Relaxed point defects in Cu2CdSiSe3S (Cm)

Each is one defect in a periodic cell, named by the atoms that it adds and removes. Nearby atoms may have rearranged, and its site needn't be the most stable one. Unless it was free, the lattice is the bulk crystal's, which may come from another functional.

One Cu vacancy (Cd8Cu15S8Se24Si8), relaxed in r2SCAN:
63
Lattice="-7.9961 -8.0218 0.0061 -7.9961 8.0218 0.0061 7.8739 0 -10.7379" pbc="T T T"
Cu -0.127 -1.938 -10.678
Cu -0.13 6.141 -10.707
Se 0.216 -4.083 -9.627
Se -3.864 0.015 -9.557
Se 4.138 0.004 -9.558
Se 0.164 4.005 -9.562
S -4.303 -4.016 -9.482
S -8.374 0.023 -9.501
S -0.336 -0.005 -9.486
S -4.304 4.013 -9.481
Cd -2.017 -4.043 -8.229
Si 1.958 -3.982 -8.177
Cd -6.19 0.035 -8.208
Cd 1.881 0.009 -8.158
Si -2.006 7.99 -8.158
Si -6.004 -3.999 -8.146
Si -2.039 -0.012 -8.15
Cd -2.1 4.006 -8.149
Se -2.063 -6.239 -6.722
Se -6.05 -2.188 -6.726
Se 1.941 -2.203 -6.708
Se -2.061 -1.826 -6.734
Se -2.051 1.78 -6.703
Se -6.045 2.236 -6.719
Se 1.94 2.231 -6.706
Se -2.069 6.214 -6.691
Cu -4.06 -6.123 -5.361
Cu -8.056 -2.121 -5.364
Cu -0.076 -2.114 -5.369
Cu -4.062 -1.891 -5.367
Cu -4.068 1.888 -5.361
Cu -8.063 2.123 -5.385
Cu -4.076 6.131 -5.353
Cu -0.065 2.118 -5.338
Se -3.813 -4.005 -4.177
Se -7.767 0.006 -4.198
Se 0.225 -0.007 -4.185
Se -3.798 4.012 -4.195
S -8.272 -4 -4.1
S -12.247 0.003 -4.107
S -4.23 -0.003 -4.099
S -8.271 4.009 -4.117
Si -1.977 -3.997 -2.785
Cd -10.034 0.014 -2.786
Si -5.945 -0.013 -2.78
Cd -6.053 4 -2.784
Si -1.986 3.994 -2.76
Cd -6.07 -4.098 -2.72
Si -13.937 0.028 -2.747
Cd -2.018 0.096 -2.723
Se -1.99 -2.197 -1.353
Se -6.101 -6.283 -1.279
Se -9.988 -2.197 -1.341
Se -6.003 -1.81 -1.346
Se -5.977 1.78 -1.335
Se -10.001 2.232 -1.334
Se -1.882 2.282 -1.288
Se -5.996 6.216 -1.344
Cu -11.998 -2.111 0.01
Cu -4.004 -2.111 -0.003
Cu -8.001 1.888 0
Cu -12.063 2.127 -0.046
Cu -3.937 2.124 -0.045
